Relaxed structures: amorphous Zr0.9Ba0.1O1.9 on GaN

The learned potential PET-MAD made the insulator by melting and quenching. DFT then relaxed each cell, the stacks only partly.

A periodic stack with two interfaces, and hydrogen caps where the channel is cut (Ba4Ga120H18N120O77Zr32), relaxed in r2SCAN:
371
Lattice="9.5674 5.5237 0 -9.5674 5.5237 0 0 0 47.2682" pbc="T T T"
Ga -9.547 5.515 0.048
Ga -6.368 5.552 0.04
Ga 1.603 2.74 0.084
Ga 0.039 5.447 0.061
Ga -4.755 8.288 0.094
N -4.767 4.598 0.601
N 4.799 4.624 0.626
N -3.157 7.341 0.648
N 0.033 7.338 0.58
N 6.383 7.338 0.555
N 3.199 7.371 0.639
N 0.002 1.828 0.673
N 3.212 1.856 0.696
N -7.953 4.602 0.667
N -1.574 4.559 0.662
N 1.643 4.587 0.669
N -1.568 10.093 0.651
Ga 6.378 7.361 2.547
Ga -0.005 1.842 2.608
Ga 3.192 1.843 2.622
Ga -7.971 4.602 2.601
Ga -4.78 4.6 2.568
Ga -1.595 4.593 2.596
Ga 1.606 4.604 2.605
Ga 4.785 4.615 2.58
Ga -3.182 7.358 2.595
Ga 0.006 7.366 2.569
Ga 3.192 7.368 2.581
Ga -1.594 10.122 2.591
N 0 0 3.237
N -4.784 2.762 3.237
N -1.595 2.762 3.237
N 1.595 2.762 3.237
N 4.784 2.762 3.237
N -6.378 5.524 3.237
N -3.189 5.524 3.237
N 0 5.524 3.237
N 3.189 5.524 3.237
N 6.378 5.524 3.237
N -1.595 8.286 3.237
N 1.595 8.286 3.237
Ga 0 0 5.194
Ga -4.784 2.762 5.194
Ga -1.595 2.762 5.194
Ga 1.595 2.762 5.194
Ga 4.784 2.762 5.194
Ga -6.378 5.524 5.194
Ga -3.189 5.524 5.194
Ga 0 5.524 5.194
Ga 3.189 5.524 5.194
Ga 6.378 5.524 5.194
Ga -1.595 8.286 5.194
Ga 1.595 8.286 5.194
N -3.189 1.841 5.835
N 0 1.841 5.835
N 3.189 1.841 5.835
N -7.973 4.603 5.835
N -4.784 4.603 5.835
N -1.595 4.603 5.835
N 1.595 4.603 5.835
N 4.784 4.603 5.835
N 7.973 4.603 5.835
N -3.189 7.365 5.835
N 0 7.365 5.835
N 3.189 7.365 5.835
Ga -3.189 1.841 7.792
Ga 0 1.841 7.792
Ga 3.189 1.841 7.792
Ga -7.973 4.603 7.792
Ga -4.784 4.603 7.792
Ga -1.595 4.603 7.792
Ga 1.595 4.603 7.792
Ga 4.784 4.603 7.792
Ga 7.973 4.603 7.792
Ga -3.189 7.365 7.792
Ga 0 7.365 7.792
Ga 3.189 7.365 7.792
N 0 0 8.432
N -4.784 2.762 8.432
N -1.595 2.762 8.432
N 1.595 2.762 8.432
N 4.784 2.762 8.432
N -6.378 5.524 8.432
N -3.189 5.524 8.432
N 0 5.524 8.432
N 3.189 5.524 8.432
N 6.378 5.524 8.432
N -1.595 8.286 8.432
N 1.595 8.286 8.432
Ga 0 0 10.389
Ga -4.784 2.762 10.389
Ga -1.595 2.762 10.389
Ga 1.595 2.762 10.389
Ga 4.784 2.762 10.389
Ga -6.378 5.524 10.389
Ga -3.189 5.524 10.389
Ga 0 5.524 10.389
Ga 3.189 5.524 10.389
Ga 6.378 5.524 10.389
Ga -1.595 8.286 10.389
Ga 1.595 8.286 10.389
N -3.189 1.841 11.029
N 0 1.841 11.029
N 3.189 1.841 11.029
N -7.973 4.603 11.029
N -4.784 4.603 11.029
N -1.595 4.603 11.029
N 1.595 4.603 11.029
N 4.784 4.603 11.029
N 7.973 4.603 11.029
N -3.189 7.365 11.029
N 0 7.365 11.029
N 3.189 7.365 11.029
H -3.189 1.841 12.049
H 0 1.841 12.049
H 3.189 1.841 12.049
H -7.973 4.603 12.049
H -1.595 4.603 12.049
H 4.784 4.603 12.049
H -3.189 7.365 12.049
H 0 7.365 12.049
H 3.189 7.365 12.049
H -3.189 1.841 16.009
H 0 1.841 16.009
H 3.189 1.841 16.009
H -7.973 4.603 16.009
H -1.595 4.603 16.009
H 4.784 4.603 16.009
H -3.189 7.365 16.009
H 0 7.365 16.009
H 3.189 7.365 16.009
N -3.189 1.841 17.029
N 0 1.841 17.029
N 3.189 1.841 17.029
N -7.973 4.603 17.029
N -4.784 4.603 17.029
N -1.595 4.603 17.029
N 1.595 4.603 17.029
N 4.784 4.603 17.029
N 7.973 4.603 17.029
N -3.189 7.365 17.029
N 0 7.365 17.029
N 3.189 7.365 17.029
Ga 0 0 17.669
Ga -4.784 2.762 17.669
Ga -1.595 2.762 17.669
Ga 1.595 2.762 17.669
Ga 4.784 2.762 17.669
Ga -6.378 5.524 17.669
Ga -3.189 5.524 17.669
Ga 0 5.524 17.669
Ga 3.189 5.524 17.669
Ga 6.378 5.524 17.669
Ga -1.595 8.286 17.669
Ga 1.595 8.286 17.669
N 0 0 19.626
N -4.784 2.762 19.626
N -1.595 2.762 19.626
N 1.595 2.762 19.626
N 4.784 2.762 19.626
N -6.378 5.524 19.626
N -3.189 5.524 19.626
N 0 5.524 19.626
N 3.189 5.524 19.626
N 6.378 5.524 19.626
N -1.595 8.286 19.626
N 1.595 8.286 19.626
Ga -3.189 1.841 20.266
Ga 0 1.841 20.266
Ga 3.189 1.841 20.266
Ga -7.973 4.603 20.266
Ga -4.784 4.603 20.266
Ga -1.595 4.603 20.266
Ga 1.595 4.603 20.266
Ga 4.784 4.603 20.266
Ga 7.973 4.603 20.266
Ga -3.189 7.365 20.266
Ga 0 7.365 20.266
Ga 3.189 7.365 20.266
N -3.189 1.841 22.223
N 0 1.841 22.223
N 3.189 1.841 22.223
N -7.973 4.603 22.223
N -4.784 4.603 22.223
N -1.595 4.603 22.223
N 1.595 4.603 22.223
N 4.784 4.603 22.223
N 7.973 4.603 22.223
N -3.189 7.365 22.223
N 0 7.365 22.223
N 3.189 7.365 22.223
Ga 0 0 22.863
Ga -4.784 2.762 22.863
Ga -1.595 2.762 22.863
Ga 1.595 2.762 22.863
Ga 4.784 2.762 22.863
Ga -6.378 5.524 22.863
Ga -3.189 5.524 22.863
Ga 0 5.524 22.863
Ga 3.189 5.524 22.863
Ga 6.378 5.524 22.863
Ga -1.595 8.286 22.863
Ga 1.595 8.286 22.863
N 0 0 24.82
N -4.784 2.762 24.82
N -1.595 2.762 24.82
N 1.595 2.762 24.82
N 4.784 2.762 24.82
N -6.378 5.524 24.82
N -3.189 5.524 24.82
N 0 5.524 24.82
N 3.189 5.524 24.82
N 6.378 5.524 24.82
N -1.595 8.286 24.82
N 1.595 8.286 24.82
Ga 7.948 4.592 25.42
Ga 1.61 10.116 25.442
Ga -3.193 1.845 25.47
Ga 3.195 1.844 25.477
Ga -0.005 1.872 25.453
Ga -4.79 4.597 25.486
Ga -1.598 4.61 25.471
Ga 1.59 4.611 25.476
Ga 4.783 4.611 25.495
Ga -3.192 7.368 25.465
Ga 0.005 7.362 25.465
Ga 3.188 7.364 25.489
N -3.202 1.859 27.389
N 3.19 1.856 27.421
N -4.848 4.596 27.448
N -1.629 4.63 27.403
N 1.557 4.613 27.419
N 7.941 4.598 27.364
N -3.195 7.392 27.396
N 0.01 7.368 27.396
N 3.159 7.377 27.439
N 1.57 10.139 27.438
N -0.026 1.878 27.468
N 4.781 4.643 27.46
Ga 9.513 5.536 27.727
Ga -3.246 5.555 28.045
Ga -1.598 8.283 28.041
Ga -1.663 2.807 28.096
Ga 1.608 2.786 28.077
Ga 4.808 2.795 28.075
Ga -0.045 5.543 28.05
Ga 3.156 5.525 28.09
Ga -6.406 5.555 28.088
Ga 6.39 5.557 28.106
Ga 1.567 8.283 28.094
Ga 4.778 8.268 28.091
O -3.379 5.545 29.837
O -1.28 8.333 29.798
O 4.784 2.768 29.894
O 1.75 2.878 29.905
O -1.86 2.997 29.906
O -0.184 5.576 29.933
O 2.897 5.553 29.912
O 6.807 5.743 29.853
O 4.793 7.937 29.902
O -6.748 5.719 29.952
O 1.605 8.424 29.972
Zr -2.035 4.821 31.039
Zr -6.107 7.489 30.989
Zr 1.409 4.514 31.198
Zr 3.348 7.163 31.171
Zr 6.548 7.173 31.152
Zr -0.253 7.487 31.186
Zr -7.754 4.543 31.343
O 1.509 6.443 31.947
O -0.284 4.082 32.138
O -1.706 6.575 32.151
O 4.901 6.627 32.195
O 3.077 8.963 32.214
O 0.024 9.295 32.24
O 2.622 3.343 32.322
O -2.917 3.546 32.328
O -1.486 1.25 32.57
O -8.143 6 32.67
O -5.423 6.742 32.739
Zr 9.033 5.296 33.519
Zr -1.188 3.115 33.729
Zr 2.471 1.95 34.017
Ba -4.922 4.272 33.996
Ba -3.141 7.72 34.253
O 0.658 2.676 34.38
O 7.477 4.556 34.588
O -2.136 4.498 34.86
O 3.86 2.803 35.248
O -1.988 1.912 35.273
O -9.428 5.472 35.413
O -6.77 5.887 35.374
O -4.563 3.239 36.26
Zr 7.761 5.725 36.386
Zr -2.601 3.515 36.584
O -3.721 6.482 36.749
Zr -5.679 7.109 36.871
Zr -8.075 5.176 36.982
O 2.054 8.847 37.266
O 1.719 1.792 37.425
O 6.374 4.689 37.499
O -0.842 4.063 37.737
O -2.24 1.818 37.835
O -6.094 5.374 37.896
O -0.524 10.567 37.87
Zr -5.623 3.311 38.039
Zr 0.894 3.338 38.312
O 4.154 6.783 38.288
O -3.498 4.196 38.437
Zr 4.533 4.918 38.427
O -4.952 8.02 38.541
O 2.511 4.416 38.792
Zr -3.42 6.409 38.799
O -2.173 7.883 39.289
Zr -1.886 9.914 39.362
Zr -2.053 2.936 39.572
O 0.105 2.589 39.975
O 5.524 4.85 40.147
O 3.276 8.988 40.06
O -1.896 5.085 40.265
O 7.778 6.309 40.434
O -0.251 9.731 40.463
O -7.529 5.952 40.627
O -4.46 6.104 40.644
O -3.608 2.622 40.731
Ba 1.187 7.633 40.737
Ba 3.337 2.793 40.916
Zr 0.152 0.584 41.236
Zr -6.024 4.792 41.473
Zr 5.781 6.412 41.694
Zr -2.803 5.673 41.877
O 3.926 6.477 42.453
O -4.213 4.56 42.81
O 6.863 4.875 42.845
O -0.293 1.94 42.921
O -2.207 7.326 42.914
O 2.596 9.04 42.861
O 4.75 2.762 43.031
O 0.045 10.531 43.02
O -6.806 6.174 43.058
O 2.031 3.477 43.159
O -1.396 4.731 43.236
O -2.951 1.874 43.296
O 0.911 6.758 43.329
Zr 2.846 7.13 44.046
Zr 0.292 3.501 44.061
Zr 8.088 6.109 44.109
Zr -3.247 8.879 44.085
Zr 3.232 2.174 44.313
Zr -7.895 4.78 44.279
Zr -0.84 6.525 44.29
Zr -3.291 3.601 44.367
O -1.509 2.597 45.337
O 4.717 8.32 45.323
O 6.682 5.136 45.389
O -2.89 5.314 45.427
O 3.099 5.781 45.416
O -1.639 8.076 45.382
O 1.77 8.528 45.396
O 1.552 2.699 45.51
O 0.046 5.165 45.49
O -9.524 5.527 45.477
O -6.562 5.831 45.502
O -4.727 8.301 45.524
Ga -1.559 2.733 47.234
Ga -3.147 5.508 47.239
Ga 3.199 5.532 47.222
Ga 6.412 5.466 47.199
Ga 1.631 8.305 47.248
Ga 4.762 8.272 47.208
Ga -1.578 8.269 47.257

A periodic stack with two interfaces, and hydrogen caps where the channel is cut (Ba4Ga120H18N120O77Zr32), relaxed in r2SCAN:
371
Lattice="9.5674 5.5237 0 -9.5674 5.5237 0 0 0 46.8199" pbc="T T T"
Ga -6.397 5.537 0.037
Ga -1.589 8.31 0.032
Ga 1.595 8.301 0.012
Ga 0.007 0.027 0.141
Ga 1.637 2.81 0.107
Ga 4.795 2.786 0.052
N -3.103 1.844 0.597
N -1.582 4.584 0.552
N 4.781 4.638 0.62
N -3.176 7.381 0.639
N -0.004 7.383 0.649
N 3.22 7.403 0.596
N 0.066 1.861 0.7
N 3.222 1.863 0.687
N -4.788 4.612 0.65
N 7.967 4.623 0.67
N 1.606 4.655 0.664
N 1.597 10.122 0.678
Ga -3.169 1.841 2.55
Ga -1.592 4.593 2.538
Ga 0 1.851 2.618
Ga -4.784 4.601 2.586
Ga 1.595 4.617 2.599
Ga 4.784 4.612 2.578
Ga 7.963 4.606 2.604
Ga -6.373 7.366 2.615
Ga -3.187 7.365 2.592
Ga -0.001 7.366 2.588
Ga 3.196 7.372 2.568
Ga 1.598 10.123 2.612
N 0 0 3.237
N -4.784 2.762 3.237
N -1.595 2.762 3.237
N 1.595 2.762 3.237
N 4.784 2.762 3.237
N -6.378 5.524 3.237
N -3.189 5.524 3.237
N 0 5.524 3.237
N 3.189 5.524 3.237
N 6.378 5.524 3.237
N -1.595 8.286 3.237
N 1.595 8.286 3.237
Ga 0 0 5.194
Ga -4.784 2.762 5.194
Ga -1.595 2.762 5.194
Ga 1.595 2.762 5.194
Ga 4.784 2.762 5.194
Ga -6.378 5.524 5.194
Ga -3.189 5.524 5.194
Ga 0 5.524 5.194
Ga 3.189 5.524 5.194
Ga 6.378 5.524 5.194
Ga -1.595 8.286 5.194
Ga 1.595 8.286 5.194
N -3.189 1.841 5.835
N 0 1.841 5.835
N 3.189 1.841 5.835
N -7.973 4.603 5.835
N -4.784 4.603 5.835
N -1.595 4.603 5.835
N 1.595 4.603 5.835
N 4.784 4.603 5.835
N 7.973 4.603 5.835
N -3.189 7.365 5.835
N 0 7.365 5.835
N 3.189 7.365 5.835
Ga -3.189 1.841 7.792
Ga 0 1.841 7.792
Ga 3.189 1.841 7.792
Ga -7.973 4.603 7.792
Ga -4.784 4.603 7.792
Ga -1.595 4.603 7.792
Ga 1.595 4.603 7.792
Ga 4.784 4.603 7.792
Ga 7.973 4.603 7.792
Ga -3.189 7.365 7.792
Ga 0 7.365 7.792
Ga 3.189 7.365 7.792
N 0 0 8.432
N -4.784 2.762 8.432
N -1.595 2.762 8.432
N 1.595 2.762 8.432
N 4.784 2.762 8.432
N -6.378 5.524 8.432
N -3.189 5.524 8.432
N 0 5.524 8.432
N 3.189 5.524 8.432
N 6.378 5.524 8.432
N -1.595 8.286 8.432
N 1.595 8.286 8.432
Ga 0 0 10.389
Ga -4.784 2.762 10.389
Ga -1.595 2.762 10.389
Ga 1.595 2.762 10.389
Ga 4.784 2.762 10.389
Ga -6.378 5.524 10.389
Ga -3.189 5.524 10.389
Ga 0 5.524 10.389
Ga 3.189 5.524 10.389
Ga 6.378 5.524 10.389
Ga -1.595 8.286 10.389
Ga 1.595 8.286 10.389
N -3.189 1.841 11.029
N 0 1.841 11.029
N 3.189 1.841 11.029
N -7.973 4.603 11.029
N -4.784 4.603 11.029
N -1.595 4.603 11.029
N 1.595 4.603 11.029
N 4.784 4.603 11.029
N 7.973 4.603 11.029
N -3.189 7.365 11.029
N 0 7.365 11.029
N 3.189 7.365 11.029
H -3.189 1.841 12.049
H 0 1.841 12.049
H 3.189 1.841 12.049
H -7.973 4.603 12.049
H -1.595 4.603 12.049
H 4.784 4.603 12.049
H -3.189 7.365 12.049
H 0 7.365 12.049
H 3.189 7.365 12.049
H -3.189 1.841 16.009
H 0 1.841 16.009
H 3.189 1.841 16.009
H -7.973 4.603 16.009
H -1.595 4.603 16.009
H 4.784 4.603 16.009
H -3.189 7.365 16.009
H 0 7.365 16.009
H 3.189 7.365 16.009
N -3.189 1.841 17.029
N 0 1.841 17.029
N 3.189 1.841 17.029
N -7.973 4.603 17.029
N -4.784 4.603 17.029
N -1.595 4.603 17.029
N 1.595 4.603 17.029
N 4.784 4.603 17.029
N 7.973 4.603 17.029
N -3.189 7.365 17.029
N 0 7.365 17.029
N 3.189 7.365 17.029
Ga 0 0 17.669
Ga -4.784 2.762 17.669
Ga -1.595 2.762 17.669
Ga 1.595 2.762 17.669
Ga 4.784 2.762 17.669
Ga -6.378 5.524 17.669
Ga -3.189 5.524 17.669
Ga 0 5.524 17.669
Ga 3.189 5.524 17.669
Ga 6.378 5.524 17.669
Ga -1.595 8.286 17.669
Ga 1.595 8.286 17.669
N 0 0 19.626
N -4.784 2.762 19.626
N -1.595 2.762 19.626
N 1.595 2.762 19.626
N 4.784 2.762 19.626
N -6.378 5.524 19.626
N -3.189 5.524 19.626
N 0 5.524 19.626
N 3.189 5.524 19.626
N 6.378 5.524 19.626
N -1.595 8.286 19.626
N 1.595 8.286 19.626
Ga -3.189 1.841 20.266
Ga 0 1.841 20.266
Ga 3.189 1.841 20.266
Ga -7.973 4.603 20.266
Ga -4.784 4.603 20.266
Ga -1.595 4.603 20.266
Ga 1.595 4.603 20.266
Ga 4.784 4.603 20.266
Ga 7.973 4.603 20.266
Ga -3.189 7.365 20.266
Ga 0 7.365 20.266
Ga 3.189 7.365 20.266
N -3.189 1.841 22.223
N 0 1.841 22.223
N 3.189 1.841 22.223
N -7.973 4.603 22.223
N -4.784 4.603 22.223
N -1.595 4.603 22.223
N 1.595 4.603 22.223
N 4.784 4.603 22.223
N 7.973 4.603 22.223
N -3.189 7.365 22.223
N 0 7.365 22.223
N 3.189 7.365 22.223
Ga 0 0 22.863
Ga -4.784 2.762 22.863
Ga -1.595 2.762 22.863
Ga 1.595 2.762 22.863
Ga 4.784 2.762 22.863
Ga -6.378 5.524 22.863
Ga -3.189 5.524 22.863
Ga 0 5.524 22.863
Ga 3.189 5.524 22.863
Ga 6.378 5.524 22.863
Ga -1.595 8.286 22.863
Ga 1.595 8.286 22.863
N 0 0 24.82
N -4.784 2.762 24.82
N -1.595 2.762 24.82
N 1.595 2.762 24.82
N 4.784 2.762 24.82
N -6.378 5.524 24.82
N -3.189 5.524 24.82
N 0 5.524 24.82
N 3.189 5.524 24.82
N 6.378 5.524 24.82
N -1.595 8.286 24.82
N 1.595 8.286 24.82
Ga -4.793 4.63 25.437
Ga 3.161 7.337 25.447
Ga 6.4 7.343 25.384
Ga -0.009 1.842 25.478
Ga 3.197 1.846 25.475
Ga -7.983 4.61 25.489
Ga -1.594 4.604 25.464
Ga 1.602 4.607 25.465
Ga 4.774 4.599 25.483
Ga -3.192 7.376 25.469
Ga -0.008 7.362 25.477
Ga -1.583 10.116 25.487
N 6.367 7.287 27.311
N -0.067 1.863 27.429
N -4.836 4.585 27.43
N -1.62 4.601 27.41
N 1.614 4.61 27.396
N 4.758 4.589 27.422
N -0.002 7.34 27.421
N -6.375 7.362 27.421
N -3.21 7.366 27.394
N 1.552 10.139 27.448
N 3.171 7.314 27.454
N -1.576 10.081 27.453
Ga 4.795 8.236 27.637
Ga 1.575 2.769 27.989
Ga -3.202 5.531 28.048
Ga 0.004 5.477 28.026
Ga 6.371 5.455 28.009
Ga -0.035 0.029 28.128
Ga -1.697 2.781 28.061
Ga -6.438 5.552 28.117
Ga -1.617 8.226 28.098
Ga -4.788 8.28 28.108
Ga 1.583 8.29 28.058
Ga 3.18 5.456 28.211
O -2.463 2.737 29.747
O 1.588 2.816 29.795
O -3.478 5.604 29.811
O 5.015 2.927 29.93
O 0.156 5.391 29.864
O 6.493 5.398 29.853
O -6.683 5.64 29.936
O -1.565 7.852 29.929
O 1.619 8.169 29.884
O -0.162 0.398 29.975
O 3.345 5.289 30.049
Zr 0.167 7.288 30.835
Zr -1.809 1.28 30.935
Ba -4.979 3.719 30.999
Zr 1.625 1.105 31.122
Zr 4.995 4.755 31.12
Zr -3.416 7.107 31.144
Zr 0.94 4.046 31.334
O -0.311 2.564 31.593
O 5.499 6.571 31.948
O -4.609 5.907 32.213
O 2.292 2.779 32.294
O 0.755 5.86 32.339
O -3.49 8.969 32.304
O -2.037 6.457 32.537
O 0.027 8.386 32.515
O -8.336 5.439 32.637
O 7.905 5.978 32.794
O -3.478 3.49 33.106
Zr -0.369 10.17 33.456
Zr -3.451 5.365 33.834
O 4.117 4.292 33.922
Zr -0.365 6.69 33.885
Zr 6.038 7.124 33.91
Zr 2.559 3.145 34.469
Zr 5.914 3.522 34.464
O 0.703 3.827 34.492
O -4.342 7.149 34.505
O -1.48 8.523 34.617
O -1.57 5.325 34.859
O 6.622 5.384 35.061
O -6.953 6.726 35.242
O 4.703 7.568 35.22
O -2.132 2.363 35.308
O 0.798 7.348 35.335
O -0.01 10.618 35.411
O -4.409 4.879 35.685
Zr -0.715 3.739 35.948
Zr -0.254 8.644 36.404
O 2.729 3.654 36.461
Zr -4.964 6.684 36.5
O -3.995 8.55 36.518
Zr 7.704 6.16 36.617
Zr -8.089 6.067 36.724
Zr -4.101 3.068 36.797
O -0.086 1.813 36.96
O -2.328 4.085 37.345
O 0.157 4.901 37.439
O -1.274 7.306 37.397
O 1.344 9.563 37.42
O -1.623 9.935 37.621
O 6.34 6.916 37.752
O -6.525 6.435 37.853
Zr 2.063 4.649 38.025
O -3.731 6.436 38.097
O -5.405 3.237 38.193
Zr -2.993 8.51 38.325
Zr -1.711 5.629 38.479
O 2.766 6.399 38.633
Zr 2.262 8.394 38.861
O 5.2 3.789 39.394
O 1.856 3.648 39.718
O 0.519 7.743 39.759
O -2.232 7.306 39.905
O -1.017 4.671 40.065
Ba 5.159 6.265 40.129
Ba -5.491 7.056 40.425
O 2.716 9.449 40.458
Zr 0.565 4.151 41.202
Zr -0.746 7.578 41.24
O -0.248 5.894 42.235
O 0.046 2.624 42.3
O 6.113 7.296 42.31
O -1.498 9.222 42.422
Zr 2.744 9.36 42.393
O 2.039 4.836 42.497
O -5.143 4.912 42.508
O 0.855 8.184 42.529
O -3.759 7.45 42.664
O 4.852 4.653 42.805
O 3.268 7.443 42.839
O 2.89 2.015 42.885
O -8.343 5.234 42.892
Ba -2.308 3.937 43.294
Zr -3.169 9.073 43.627
Zr 1.395 6.476 43.657
Zr 3.223 3.779 43.758
Zr 5.025 6.691 43.753
Zr 0.797 1.6 43.902
Zr -4.988 6.308 43.94
Zr -0.017 9.446 43.956
O -0.925 2.533 44.905
O 6.251 5.364 44.915
O 3.116 5.618 44.904
O -4.401 2.707 44.992
O 4.772 2.809 44.968
O -3.454 5.636 45.001
O 0.186 5.717 44.975
O 1.389 8.322 44.97
O -1.628 8.575 45.001
O 0.006 0.058 45.108
O 1.813 2.933 45.08
O -6.555 5.736 45.05
Ga -1.474 2.715 46.664
Ga -4.704 2.79 46.791
Ga -3.197 5.528 46.811
Ga 0.01 5.547 46.777
Ga 6.402 5.533 46.757
Ga 3.182 5.563 46.803
